Relaxed surfaces of MnTaNbO6 (P21212)

Miller indices refer to the conventional cell with roughly a = 5.1 Å, b = 14.6 Å, c = 5.9 Å. A slab's termination, or an adsorbate's site, needn't be the most stable one. Unless it was free, the lattice is the bulk crystal's, which may come from another functional.

A (101) slab (12 Mn, 12 Nb, 72 O and 12 Ta atoms), relaxed in r2SCAN+U:
108
Lattice="7.704 0 0 0 14.4561 0 0 0 27.9547" pbc="T T F"
O 6.183 1.414 7.504
Mn 7.563 0.008 7.782
O 1.335 13.12 7.945
O 3.399 1.967 8.388
O 3.631 11.419 8.481
O 6.206 13.059 8.472
Nb 5.331 2.209 8.886
O 6.411 3.7 9.185
O 0.54 6.044 9.178
Ta 1.988 12.135 9.287
O 0.786 1.062 9.352
O 0.69 10.698 9.411
Nb 4.999 12.264 9.492
Mn 2.098 7.165 9.642
Ta 2.16 2.226 9.819
O 3.603 8.466 9.801
O 3.584 13.431 9.984
O 5.674 10.576 10.192
O 5.668 1.043 10.287
O 3.84 3.461 10.267
Ta 7.386 5.011 10.391
O 1.104 3.612 10.547
O 5.545 5.788 10.518
Ta 7.477 9.694 10.803
O 1.01 8.368 10.917
O 1.194 12.979 10.91
Mn 7.468 0.104 10.958
O 2.852 6.014 11.21
Nb 4.193 9.39 11.2
O 2.967 11.017 11.186
O 2.573 1.404 11.48
Nb 4.259 4.843 11.452
O 6.004 8.558 11.513
Mn 4.286 0.129 11.607
O 5.937 12.996 11.586
O 0.064 5.905 12.017
O 5.94 3.651 12.1
O 0.073 10.818 12.249
O 0.081 1.507 12.489
Nb 1.987 12.161 12.56
Mn 1.771 7.022 12.659
O 3.412 8.614 12.722
O 3.188 3.703 13.039
O 3.281 13.308 13.001
Nb 1.825 2.353 13.097
Mn 6.371 7.111 13.065
O 5.024 10.716 13.09
Ta 6.392 12.088 13.204
O 5.01 1.115 13.268
O 4.721 5.801 13.317
Ta 6.301 2.407 13.436
O 0.473 13.025 13.496
O 0.402 8.357 13.645
O 0.468 3.512 13.996
O 2.2 10.74 13.959
O 2.265 1.129 14.31
O 2.194 5.797 14.459
Ta 4.07 9.635 14.518
O 5.651 13.029 14.637
O 5.361 8.343 14.686
Ta 3.979 4.86 14.751
O 5.348 3.488 14.864
Nb 0.842 9.581 14.857
O 7.183 10.931 14.915
Mn 4 14.339 14.89
O 7.09 6.08 14.954
O 6.96 1.386 15.233
Mn 0.896 14.251 15.296
Nb 0.681 4.933 15.395
O 2.586 8.735 15.466
O 2.595 3.59 15.706
O 4.432 10.879 15.855
O 2.603 13.133 15.938
Mn 6.086 7.357 16.347
O 4.367 1.33 16.442
O 4.434 5.768 16.368
O 0.095 8.632 16.475
Nb 6.112 12.071 16.503
O 7.519 13.242 16.744
Nb 6.178 2.162 16.755
O 7.404 3.789 16.768
O 1.657 1.14 17.037
O 1.474 5.751 17.045
Mn 2.904 7.332 16.997
Ta 2.894 2.466 17.152
O 1.563 10.84 17.408
O 4.826 13.016 17.437
Ta 2.985 12.239 17.564
O 4.703 8.272 17.668
O 6.532 10.689 17.688
O 4.697 3.348 17.763
O 6.788 6.203 17.971
Ta 0.507 9.454 18.136
O 6.768 1.237 18.154
Mn 0.569 14.393 18.312
O 1.977 3.47 18.544
Nb 5.372 5.036 18.463
O 1.881 8.29 18.603
Ta 0.679 4.907 18.668
O 3.96 10.928 18.77
O 2.127 13.272 18.777
Nb 5.041 9.437 19.069
O 6.74 4.191 19.474
O 4.165 5.831 19.482
O 6.972 9.195 19.567
O 1.332 5.892 20.01
Mn 2.809 7.236 20.173
O 4.188 8.642 20.451

A (001) slab (8 Mn, 8 Nb, 48 O and 8 Ta atoms), relaxed in r2SCAN+U with the first 36 atoms held:
72
Lattice="5.0861 0 0 0 14.4561 0 0 0 25.3274" pbc="T T F"
O 1.575 1.434 10.367
O 1.759 6.049 10.446
O 3.327 8.407 10.446
O 3.511 13.022 10.367
O 3.35 3.521 10.52
O 1.736 10.935 10.52
Nb 5.026 2.33 10.837
Mn 0 7.228 10.763
Nb 0.06 12.126 10.837
Nb 2.483 4.898 11.621
Nb 2.603 9.559 11.621
Mn 2.543 0 11.695
O 0.807 3.707 11.938
O 4.279 10.749 11.938
O 4.302 1.179 12.012
O 0.784 13.278 12.012
O 4.118 5.794 12.091
O 0.968 8.662 12.091
O 1.577 5.796 13.236
O 3.509 8.66 13.236
O 1.756 1.189 13.367
O 3.381 3.685 13.421
O 1.705 10.771 13.421
O 3.33 13.268 13.367
Mn 0 0 13.723
Ta 5.028 4.869 13.693
Ta 0.058 9.587 13.693
Mn 2.543 7.228 14.522
Ta 2.485 2.359 14.552
Ta 2.601 12.097 14.552
O 0.838 3.543 14.823
O 4.248 10.913 14.823
O 4.299 6.04 14.877
O 0.787 8.417 14.877
O 4.12 1.432 15.008
O 0.966 13.024 15.008
O 1.147 5.785 7.278
O 3.939 8.671 7.278
O 1.593 1.283 7.607
O 3.518 3.653 7.607
O 1.568 10.803 7.607
O 3.493 13.174 7.607
Mn 0 0 8.036
Ta 4.985 4.833 8.16
Ta 0.101 9.623 8.16
Mn 2.543 7.228 8.479
Ta 2.503 2.379 8.714
Ta 2.583 12.077 8.714
O 4.111 1.424 9.195
O 0.916 3.594 9.163
O 4.148 6.103 9.156
O 0.938 8.353 9.156
O 4.17 10.862 9.163
O 0.975 13.033 9.195
O 1.55 1.431 16.162
O 3.39 3.526 16.24
O 1.696 10.93 16.24
O 3.536 13.025 16.162
O 1.645 6.168 16.311
O 3.441 8.288 16.311
Mn 0 7.228 16.423
Nb 4.965 2.292 16.692
Nb 0.121 12.164 16.692
Mn 2.543 0 17.305
Nb 2.258 4.71 17.285
Nb 2.828 9.746 17.285
O 4.118 1.187 17.807
O 0.762 3.593 17.789
O 4.324 10.863 17.789
O 0.968 13.269 17.807
O 3.22 5.32 18.569
O 1.866 9.136 18.569

A (031) slab (12 Mn, 12 Nb, 72 O and 12 Ta atoms), relaxed in r2SCAN+U:
108
Lattice="5.0861 0 0 0 22.5905 0 0 0 25.2586" pbc="T T F"
O 0.021 9.837 6.331
O 4.864 6.956 6.87
O 0.369 3.544 7.06
O 4.596 15.738 7.164
O 0.35 19.055 7.22
O 4.787 22.233 7.18
Mn 0.104 1.653 7.628
Nb 0.096 8.706 7.598
Ta 4.894 5.184 7.71
Nb 0.248 17.191 7.997
O 3.185 4.853 8.135
Mn 4.66 14.034 8.127
Ta 4.876 20.655 8.057
O 1.895 8.63 8.213
O 3.336 12.542 8.331
O 1.894 0.95 8.405
O 1.861 16.553 8.419
O 3.181 20.144 8.625
O 4.302 9.498 9.214
O 0.653 5.64 9.293
O 4.197 2.026 9.63
O 0.99 13.558 9.625
O 4.426 17.347 9.593
O 0.796 20.933 9.629
Nb 2.513 1.208 10.038
Mn 2.479 4.878 10.01
Nb 2.639 8.623 9.999
Ta 2.61 12.538 9.973
O 3.307 6.963 10.146
O 1.707 10.827 10.163
O 3.606 14.393 10.324
Mn 2.661 16.385 10.295
O 1.597 2.961 10.366
Ta 2.49 20.025 10.469
O 3.379 22.063 10.537
O 1.782 18.36 10.556
O 0.963 8.404 10.954
O 4.262 11.96 11.025
O 0.832 0.673 11.225
O 4.247 4.369 11.211
Mn 5.071 6.404 11.169
Ta 0.082 10.226 11.26
Ta 5.037 2.748 11.382
Nb 0.105 14.132 11.425
O 0.837 15.756 11.373
O 4.145 19.743 11.369
Mn 0.023 17.816 11.608
O 3.516 9.332 11.707
Nb 5.011 21.627 11.683
O 1.712 5.445 11.959
O 1.781 13.136 12.067
O 1.567 20.67 12.109
O 3.422 1.8 12.151
O 3.362 16.805 12.347
O 0.819 10.411 12.911
O 0.879 2.826 13.107
O 4.11 6.546 13.15
O 4.324 14.08 13.191
O 4.255 21.771 13.3
Nb 2.468 5.589 13.576
O 0.973 17.884 13.551
Mn 2.566 9.4 13.65
Nb 2.648 13.084 13.833
Ta 2.494 1.878 13.877
O 1.602 7.473 13.889
O 3.38 11.46 13.886
O 1.704 0.256 14.047
O 3.375 3.953 14.034
Ta 2.625 16.99 13.998
Mn 2.528 20.812 14.089
O 1.719 15.255 14.234
O 3.506 18.812 14.304
O 0.836 5.153 14.722
O 4.325 8.856 14.703
Ta 5.033 7.191 14.79
O 4.14 1.664 14.892
O 1.063 12.823 14.935
Mn 0.118 10.831 14.963
O 4.25 16.389 15.095
O 0.764 20.253 15.112
Nb 5.056 3.417 15.221
Mn 5.022 22.338 15.249
Ta 0.067 14.678 15.286
Nb 0.096 18.593 15.26
O 1.654 2.599 15.628
O 3.339 6.283 15.63
O 3.533 13.658 15.633
O 1.883 9.869 15.666
O 1.759 17.718 16.045
O 3.196 21.576 15.965
O 0.638 7.072 16.634
O 4.404 10.663 16.84
O 4.437 3.676 16.854
O 0.793 14.674 16.928
O 4.438 18.586 17.046
Mn 2.117 13.182 17.131
O 0.642 22.362 17.124
Ta 2.333 6.561 17.201
Nb 2.791 10.025 17.261
Ta 2.351 22.032 17.548
Mn 2.647 2.972 17.631
Nb 2.639 18.51 17.661
O 2.893 8.161 18.039
O 2.244 4.983 18.079
O 2.053 11.478 18.095
O 2.912 1.081 18.198
O 2.321 20.26 18.389
O 2.564 17.379 18.927

A (011) slab (8 Mn, 8 Nb, 48 O and 8 Ta atoms), relaxed in r2SCAN+U:
72
Lattice="5.0861 0 0 0 15.5712 0 0 0 25.2875" pbc="T T F"
O 3.559 6.433 7.428
O 1.525 14.23 7.451
O 0.945 1.388 8.221
O 4.148 9.163 8.175
O 1.613 4.28 8.326
Mn 5.054 13.296 8.333
Ta 2.214 0.017 8.424
Mn 0.03 5.542 8.373
Nb 2.887 7.807 8.373
O 3.464 12.069 8.365
O 1.013 7.357 8.717
O 4.08 15.126 8.735
O 3.299 1.934 9.305
O 1.772 9.749 9.307
Nb 2.36 3.622 9.794
Ta 2.705 11.417 9.85
Nb 4.927 1.037 9.93
O 4.04 4.572 9.917
Ta 0.158 8.831 9.911
O 1.027 12.377 9.936
O 3.63 7.489 10.067
O 1.477 15.261 10.103
O 0.752 2.624 10.635
O 4.305 10.381 10.621
O 1.496 5.055 10.983
O 3.578 12.842 11.027
O 4.276 0.294 11.482
O 0.836 8.082 11.465
Ta 4.958 4.334 11.783
Mn 2.499 6.818 11.815
Nb 0.128 12.16 11.807
O 1.798 10.965 11.949
Mn 2.594 14.631 11.868
O 3.309 3.162 11.964
O 4.28 5.876 12.453
O 0.81 13.673 12.486
O 1.737 0.834 12.835
O 3.353 8.609 12.802
O 0.766 3.549 13.323
O 4.341 11.316 13.338
Mn 0.05 7.651 13.419
Ta 2.415 2.377 13.505
Nb 2.671 10.121 13.481
Mn 5.042 15.464 13.473
O 1.733 6.417 13.805
O 3.379 14.199 13.823
O 4.039 1.656 14.304
O 1.035 9.439 14.26
O 3.295 4.086 14.653
O 1.762 11.9 14.667
O 4.02 7.021 15.184
O 1.087 14.793 15.221
O 1.497 2.139 15.37
Nb 2.384 5.674 15.358
O 3.57 9.905 15.352
Ta 0.162 10.865 15.438
Ta 2.701 13.451 15.376
Nb 4.903 3.088 15.494
O 0.756 4.776 15.982
O 4.315 12.533 15.981
O 1.537 7.155 16.552
O 3.556 14.925 16.57
Mn 2.573 1.169 16.914
Ta 4.757 6.693 16.863
O 0.921 10.212 16.923
Nb 0.344 14.475 16.914
O 4.156 2.431 16.962
Mn 2.511 8.985 16.955
O 3.488 5.323 17.066
O 1.605 13.119 17.112
O 4.068 8.052 17.836
O 1.015 0.277 17.859

A (121) slab (16 Mn, 16 Nb, 96 O and 16 Ta atoms), relaxed in r2SCAN+U with the first 67 atoms held:
144
Lattice="7.704 0 0 -0.9885 16.351 0 0 0 29.485" pbc="T T F"
Ta 2.997 6.202 11.747
O 1.193 7.194 11.848
O 2.471 10.41 11.903
O 0.592 1.9 12.009
O 1.705 4.661 12.128
Nb -0.24 5.973 12.24
Nb 5.197 3.053 12.272
O 0.315 15.151 12.267
O 6.689 12.708 12.371
O 6.104 7.1 12.574
O -0.564 9.734 12.634
Mn 7.404 0.123 12.827
Ta 1.963 2.825 12.764
O 5.601 1.418 12.9
O 6.596 4.235 12.982
O 3.957 12.123 13.175
O 4.989 14.917 13.23
Mn 3.214 16.207 13.333
Nb 0.93 13.54 13.392
O 3.405 6.615 13.469
O 4.445 9.27 13.534
O 3.852 3.615 13.756
O 2.566 1.194 13.871
Ta 3.074 10.414 13.874
Ta 5.398 13.261 13.859
O 1.184 11.679 13.967
O 2.29 14.45 14.135
O 0.376 5.951 14.205
O 1.652 9.162 14.26
Nb -0.161 10.136 14.338
Mn 5.181 7.427 14.477
O 1.08 3.21 14.569
O -0.503 13.903 14.622
O 0.027 0.654 14.889
O 6.144 11.388 14.915
Mn 1.979 7.16 14.983
Ta 7.343 4.417 15.124
O 5.539 5.409 15.225
O 6.817 8.625 15.28
O 4.938 0.115 15.387
O 6.051 2.876 15.506
Nb 1.839 1.268 15.65
Nb 4.107 4.188 15.617
O 4.661 13.366 15.644
O 3.331 10.923 15.748
O 2.746 5.315 15.951
O 3.782 7.949 16.011
Ta 6.309 1.04 16.141
Mn 3.058 14.689 16.205
O 1.255 15.984 16.278
O 3.239 2.449 16.359
O 0.599 10.338 16.552
O 1.631 13.132 16.608
Mn -0.144 14.422 16.71
O 0.048 4.83 16.846
Nb 5.276 11.755 16.77
O 1.087 7.485 16.912
O 0.495 1.83 17.133
Ta 2.04 11.476 17.237
O 5.923 15.76 17.248
Ta -0.284 8.629 17.251
O 5.531 9.894 17.345
O 6.637 12.665 17.512
O 4.722 4.166 17.582
O 5.998 7.377 17.637
Nb 4.186 8.351 17.716
Mn 1.823 5.642 17.855
O -0.425 9.364 7.474
O 0.007 6.552 7.888
O 4.566 8.568 7.958
O 6.684 4.163 8.13
Ta 6.472 7.953 8.304
Mn 0.93 10.52 8.358
O 3.867 3.531 8.504
O 4.981 6.293 8.745
O 4.601 0.547 8.9
Nb 0.586 4.921 8.921
Nb 3.301 7.661 9.01
O 1.884 8.807 9.126
O 1.184 3.201 9.214
O 2.489 11.512 9.2
Ta 5.186 4.444 9.269
O 2.37 14.468 9.264
Mn 3.019 1.859 9.366
O 2.274 5.997 9.408
O 1.575 0.341 9.678
O -0.452 13.848 9.773
Mn 7.585 1.579 10.039
O -0.156 11.061 10.021
Nb 3.989 15.532 10.006
O 6.741 8.35 10.07
O 4.579 13.381 10.328
O 7.224 5.32 10.418
Ta 0.974 15.006 10.384
O 5.902 2.952 10.492
Ta 6.332 12.355 10.575
O 5.608 16.208 10.69
O 3.79 7.79 10.838
O 4.925 10.957 10.766
Nb 3.129 11.949 10.794
O 4.375 4.999 11.147
Mn 0.821 9.284 11.054
O 2.739 15.847 11.362
O 3.364 2.471 11.492
Mn 5.389 9.072 11.607
O 1.759 13.13 11.563
O 5.458 1.463 17.925
O 3.865 12.087 18.013
O 3.491 15.052 18.156
O 2.88 9.6 18.334
Mn 6.38 5.304 18.421
Ta 4.049 2.625 18.654
O 2.272 3.63 18.717
O 3.434 6.809 18.698
O 0.635 14.704 18.818
Nb 0.859 2.262 18.915
O 1.33 11.604 19.023
O 2.673 1.167 19.13
O -0.052 9.217 19.094
Nb 5.314 15.912 19.149
O 7.342 3.512 19.466
O 0.498 6.206 19.457
Mn -0.323 12.972 19.503
Ta 2.257 15.42 19.487
O 0.009 0.74 19.75
O 5.676 14.226 19.844
O 4.894 0.089 20.234
Mn 4.208 12.75 20.165
O 4.687 3.045 20.273
O 4.978 8.588 20.321
Nb 2.065 10.161 20.293
O 6.066 11.361 20.3
O 5.325 5.78 20.358
Ta 3.911 6.954 20.532
Ta 6.665 9.629 20.626
O 2.632 14.05 20.622
O 2.296 8.305 20.711
O 3.375 11.07 21.042
Mn 6.193 4.044 21.12
Nb 0.735 6.548 21.237
O 0.57 10.404 21.422
O 2.66 6.037 21.613
O -0.417 8.008 21.662
O -0.103 5.15 22.021

A (010) slab (8 Mn, 8 Nb, 48 O and 8 Ta atoms), relaxed in r2SCAN+U:
72
Lattice="5.0861 0 0 0 11.573 0 0 0 29.3561" pbc="T T F"
Mn 2.564 0.483 8.016
Mn 0.008 8.158 8.023
O 4.416 0.705 8.546
O 1.84 2.179 8.518
O 1.878 7.949 8.54
O 4.39 6.482 8.569
O 4.034 9.609 8.821
O 1.488 10.614 8.805
O 4.16 3.757 8.958
O 1.62 4.906 8.958
Nb 2.502 3.356 9.702
Ta 5.051 5.295 9.767
Nb 2.462 9.034 9.841
Ta 5.011 11.174 9.851
O 0.765 9.369 10.902
O 3.329 10.886 10.922
O 0.841 3.6 11.026
O 3.418 5.09 11.049
O 0.859 0.72 11.095
O 3.378 7.947 11.125
O 3.371 2.169 11.161
O 0.857 6.501 11.151
Ta 2.495 0.484 12.347
Nb 4.999 2.533 12.312
Ta 2.471 6.182 12.301
Nb 5.045 8.23 12.385
O 4.143 0.853 13.239
O 1.562 2.012 13.249
O 1.61 7.845 13.241
O 4.117 6.69 13.26
O 4.29 3.67 13.516
O 1.744 5.037 13.511
O 4.315 9.463 13.469
O 1.768 10.809 13.458
Mn 2.516 3.374 14.677
Mn 5.059 5.367 14.694
Mn 2.57 9.161 14.68
Mn 0.027 11.153 14.662
O 0.796 9.456 15.84
O 3.342 10.824 15.845
O 0.771 3.676 15.887
O 3.318 5.023 15.899
O 0.969 0.903 16.096
O 3.476 2.059 16.115
O 0.943 6.639 16.117
O 3.524 7.798 16.107
Nb 0.041 2.444 16.971
Ta 2.591 6.271 17.009
Nb 0.087 8.32 17.044
Ta 2.615 0.395 17.055
O 4.229 0.715 18.206
O 1.708 2.161 18.231
O 1.715 7.955 18.195
O 4.227 6.507 18.262
O 4.245 9.387 18.33
O 1.668 10.876 18.307
O 1.758 5.099 18.434
O 4.321 3.583 18.454
Nb 2.624 3.248 19.515
Ta 0.076 5.387 19.505
Ta 0.035 11.082 19.59
Nb 2.584 9.142 19.654
O 0.926 9.543 20.398
O 3.466 10.693 20.398
O 1.052 3.823 20.535
O 3.598 4.828 20.551
O 0.697 0.696 20.787
O 3.208 2.163 20.816
O 0.671 6.492 20.811
O 3.246 7.966 20.838
Mn 5.078 2.371 21.333
Mn 2.522 6.269 21.34

A (031) slab (12 Mn, 12 Nb, 72 O and 12 Ta atoms), relaxed in r2SCAN+U:
108
Lattice="5.0861 0 0 0 22.5905 0 0 0 27.0505" pbc="T T F"
O 1.945 0.985 7.28
O 3.145 12.269 7.324
O 4.121 2.142 8.704
O 3.999 9.66 8.663
O 0.938 13.436 8.732
O 1.077 21.001 8.684
Nb 2.481 1.171 8.871
Ta 2.601 12.465 8.933
O 3.239 6.859 9.208
O 1.845 18.189 9.229
O 1.636 3.066 9.334
O 1.66 10.701 9.378
O 3.425 14.352 9.37
O 3.412 21.972 9.367
Mn 2.604 4.869 9.451
Nb 2.725 8.629 9.494
Mn 2.498 16.211 9.495
Ta 2.374 19.959 9.521
O 0.843 8.339 9.999
O 4.238 19.641 10.014
O 0.834 0.717 10.144
O 4.468 4.509 10.182
O 4.218 11.955 10.154
O 0.615 15.823 10.178
Ta 5.054 2.742 10.287
Ta 0.046 10.246 10.349
Nb 0.036 14.075 10.275
Nb 5.042 21.57 10.344
Mn 5.027 6.538 10.604
Mn 0.047 17.861 10.644
O 3.502 9.096 11.122
O 1.597 20.402 11.143
O 3.442 1.877 11.183
O 1.752 5.561 11.2
O 1.659 13.161 11.178
O 3.34 16.865 11.235
O 4.352 21.626 12.05
O 0.823 2.802 12.13
O 0.755 10.315 12.055
O 4.295 14.085 12.158
O 4.104 6.589 12.464
O 0.986 17.904 12.473
Ta 2.459 1.837 12.814
Nb 2.634 13.085 12.806
Nb 2.453 5.703 12.889
Ta 2.627 17.009 12.944
O 1.774 0.16 12.962
Mn 2.497 9.422 13.036
O 3.324 11.425 12.955
Mn 2.602 20.744 13.042
O 3.33 3.955 13.117
O 1.735 15.268 13.103
O 1.546 7.487 13.169
O 3.555 18.801 13.178
O 4.089 1.585 13.881
O 0.787 5.117 13.933
O 1.012 12.861 13.873
O 4.278 16.395 13.948
Mn 0.059 10.919 14.008
Mn 5.04 22.24 14.015
O 4.317 8.912 14.088
Ta 0.084 14.654 14.107
O 0.781 20.238 14.095
Nb 4.996 3.369 14.161
Ta 5.002 7.235 14.236
Nb 0.091 18.578 14.244
O 1.561 2.483 14.586
O 3.529 13.758 14.578
O 3.366 6.27 14.92
O 1.752 17.577 14.893
O 1.809 10.037 15.001
O 3.298 21.348 14.996
O 0.797 14.797 15.816
O 4.295 3.511 15.851
O 0.899 7.195 15.868
O 4.14 11.26 15.907
O 4.202 18.501 15.873
O 0.958 22.567 15.929
Mn 2.484 2.534 16.446
Mn 2.59 13.802 16.407
Nb 2.499 10.093 16.706
Ta 2.589 21.417 16.702
Ta 2.511 6.33 16.763
Nb 2.579 17.588 16.775
O 1.925 4.562 16.868
O 3.377 8.355 16.907
O 3.158 15.839 16.873
O 1.675 19.707 16.896
O 1.695 12.021 17.036
O 3.386 0.733 17.052
Ta 4.917 11.704 17.53
Nb 0.182 0.443 17.557
Mn 0.061 4.203 17.599
Mn 5.041 15.451 17.556
O 4.179 6.005 17.716
O 0.869 9.69 17.683
O 0.882 17.31 17.68
O 4.203 20.962 17.672
O 0.696 2.213 17.843
O 4.388 13.473 17.822
Ta 0.058 19.197 18.118
Nb 5.024 7.901 18.18
O 1.578 6.93 18.347
O 3.481 18.226 18.319
O 3.62 10.661 18.366
O 1.456 22.002 18.387
O 0.602 19.394 19.727
O 4.488 8.087 19.771

A (001) slab (8 Mn, 8 Nb, 48 O and 8 Ta atoms), relaxed in r2SCAN+U:
72
Lattice="5.0861 0 0 0 14.4561 0 0 0 28.0384" pbc="T T F"
O 1.543 6.022 7.417
O 3.543 8.434 7.417
Mn 0 7.228 7.936
Nb 2.2 5.091 8.808
Nb 2.886 9.366 8.808
O 4.073 5.659 8.966
O 1.013 8.797 8.966
O 0.937 3.767 9.135
O 4.149 10.689 9.135
O 1.446 6.033 10.252
O 3.64 8.423 10.252
O 1.59 1.151 10.396
O 3.306 3.656 10.408
O 1.781 10.8 10.408
O 3.496 13.305 10.396
Ta 4.916 4.743 10.624
Ta 0.17 9.713 10.624
Mn 0 0 10.874
Ta 2.362 2.302 11.525
Ta 2.724 12.154 11.525
Mn 2.543 7.228 11.656
O 4.265 5.987 11.822
O 0.821 8.469 11.822
O 0.77 3.553 11.861
O 4.316 10.903 11.861
O 4.039 1.447 11.979
O 1.047 13.009 11.979
O 1.502 1.426 13.157
O 3.584 13.03 13.157
O 3.28 3.52 13.311
O 1.718 6.047 13.255
O 3.369 8.409 13.255
O 1.806 10.936 13.311
Mn 0 7.228 13.461
Nb 4.963 2.363 13.617
Nb 0.123 12.093 13.617
Nb 2.42 4.865 14.422
Nb 2.666 9.591 14.422
Mn 2.543 0 14.578
O 0.737 3.708 14.727
O 4.349 10.748 14.727
O 4.261 1.181 14.783
O 0.825 13.275 14.783
O 4.045 5.802 14.881
O 1.041 8.654 14.881
O 1.496 5.781 16.059
O 3.59 8.675 16.059
O 1.722 1.241 16.217
O 3.313 3.675 16.178
O 1.773 10.781 16.178
O 3.364 13.215 16.217
Mn 0 0 16.382
Ta 4.905 4.926 16.513
Ta 0.181 9.53 16.513
Mn 2.543 7.228 17.165
Ta 2.373 2.485 17.414
Ta 2.713 11.971 17.414
O 0.762 3.572 17.63
O 4.133 6.077 17.643
O 0.953 8.379 17.643
O 4.324 10.884 17.63
O 3.989 1.195 17.786
O 1.097 13.261 17.786
O 3.481 3.461 18.903
O 1.606 10.995 18.903
O 1.53 1.569 19.073
O 3.556 12.887 19.073
Nb 4.743 2.138 19.231
Nb 0.343 12.319 19.231
Mn 2.543 0 20.103
O 4.086 1.206 20.622
O 1 13.25 20.622

A (010) slab (4 Mn, 4 Nb, 24 O and 4 Ta atoms), relaxed in r2SCAN+U with the first 14 atoms held:
36
Lattice="5.0861 0 0 0 5.7865 0 0 0 29.3561" pbc="T T F"
Ta 2.485 0.429 12.319
Nb 5.026 2.502 12.348
O 4.12 0.886 13.246
O 1.575 2.031 13.244
O 4.302 3.676 13.499
O 1.756 5.031 13.49
Mn 2.543 3.359 14.678
Mn 0 5.387 14.678
O 0.784 3.676 15.857
O 3.33 5.031 15.867
O 0.966 0.886 16.11
O 3.511 2.031 16.112
Ta 2.601 0.429 17.037
Nb 0.06 2.502 17.009
Mn 0.061 2.403 7.962
O 4.408 0.741 8.54
O 1.914 2.197 8.514
O 4.124 3.81 8.858
O 1.547 4.857 8.919
Nb 2.477 3.341 9.787
Ta 5.048 5.39 9.789
O 0.801 3.579 10.969
O 3.378 5.095 10.976
O 0.852 0.724 11.124
O 3.369 2.19 11.143
O 4.227 0.695 18.239
O 1.721 2.156 18.212
O 4.285 3.586 18.406
O 1.71 5.104 18.364
Ta 0.059 5.299 19.526
Nb 2.586 3.23 19.616
O 1.017 3.787 20.44
O 3.521 4.834 20.505
O 0.638 0.659 20.816
O 3.227 2.105 20.85
Mn 2.463 0.424 21.401

A (001) slab (12 Mn, 12 Nb, 72 O and 12 Ta atoms), relaxed in r2SCAN+U with the first 49 atoms held:
108
Lattice="5.0861 0 0 0 14.4561 0 0 0 31.1139" pbc="T T F"
Mn 2.543 0 11.695
O 0.807 3.707 11.938
O 4.279 10.749 11.938
O 4.302 1.179 12.012
O 0.784 13.278 12.012
O 4.118 5.794 12.091
O 0.968 8.662 12.091
O 1.577 5.796 13.236
O 3.509 8.66 13.236
O 1.756 1.189 13.367
O 3.381 3.685 13.421
O 1.705 10.771 13.421
O 3.33 13.268 13.367
Mn 0 0 13.723
Ta 5.028 4.869 13.693
Ta 0.058 9.587 13.693
Mn 2.543 7.228 14.522
Ta 2.485 2.359 14.552
Ta 2.601 12.097 14.552
O 0.838 3.543 14.823
O 4.248 10.913 14.823
O 4.299 6.04 14.877
O 0.787 8.417 14.877
O 4.12 1.432 15.008
O 0.966 13.024 15.008
O 1.575 1.434 16.154
O 1.759 6.049 16.233
O 3.327 8.407 16.233
O 3.511 13.022 16.154
O 3.35 3.521 16.306
O 1.736 10.935 16.306
Mn 0 7.228 16.549
Nb 5.026 2.33 16.624
Nb 0.06 12.126 16.624
Nb 2.483 4.898 17.407
Nb 2.603 9.559 17.407
Mn 2.543 0 17.482
O 0.807 3.707 17.725
O 4.279 10.749 17.725
O 4.302 1.179 17.798
O 0.784 13.278 17.798
O 4.118 5.794 17.877
O 0.968 8.662 17.877
O 1.577 5.796 19.023
O 3.509 8.66 19.023
O 1.756 1.189 19.153
O 3.381 3.685 19.208
O 1.705 10.771 19.208
O 3.33 13.268 19.153
O 1.139 5.791 7.304
O 3.947 8.666 7.304
O 1.625 1.28 7.607
O 3.564 3.663 7.606
O 1.522 10.793 7.606
O 3.461 13.176 7.607
Mn 0 0 8.013
Ta 4.997 4.839 8.218
Ta 0.089 9.617 8.218
Mn 2.543 7.228 8.377
Ta 2.543 2.379 8.705
Ta 2.543 12.077 8.705
O 4.144 1.415 9.198
O 0.955 3.575 9.17
O 4.112 6.124 9.165
O 0.974 8.332 9.165
O 4.131 10.881 9.17
O 0.942 13.041 9.198
O 1.617 1.436 10.358
O 1.686 5.979 10.424
O 3.4 8.477 10.424
O 3.469 13.02 10.358
O 3.427 3.541 10.482
O 1.659 10.916 10.482
Mn 0 7.228 10.783
Nb 5.075 2.309 10.852
Nb 0.011 12.147 10.852
Nb 2.488 4.897 11.6
Nb 2.598 9.559 11.6
Mn 0 0 19.511
Ta 5.035 4.849 19.473
Ta 0.051 9.607 19.473
Ta 2.488 2.348 20.339
Ta 2.599 12.108 20.339
Mn 2.543 7.228 20.378
O 0.872 3.578 20.643
O 4.214 10.878 20.643
O 4.263 5.996 20.67
O 0.823 8.46 20.67
O 4.1 1.401 20.792
O 0.986 13.055 20.792
O 1.541 1.421 21.941
O 3.545 13.035 21.941
O 3.392 3.506 22.031
O 1.694 10.95 22.031
O 1.64 6.17 22.119
O 3.446 8.287 22.119
Mn 0 7.228 22.175
Nb 4.961 2.281 22.483
Nb 0.125 12.175 22.483
Mn 2.543 0 23.088
Nb 2.249 4.691 23.069
Nb 2.837 9.765 23.069
O 4.118 1.176 23.599
O 0.76 3.571 23.583
O 4.326 10.885 23.583
O 0.968 13.28 23.599
O 3.202 5.278 24.368
O 1.884 9.178 24.368
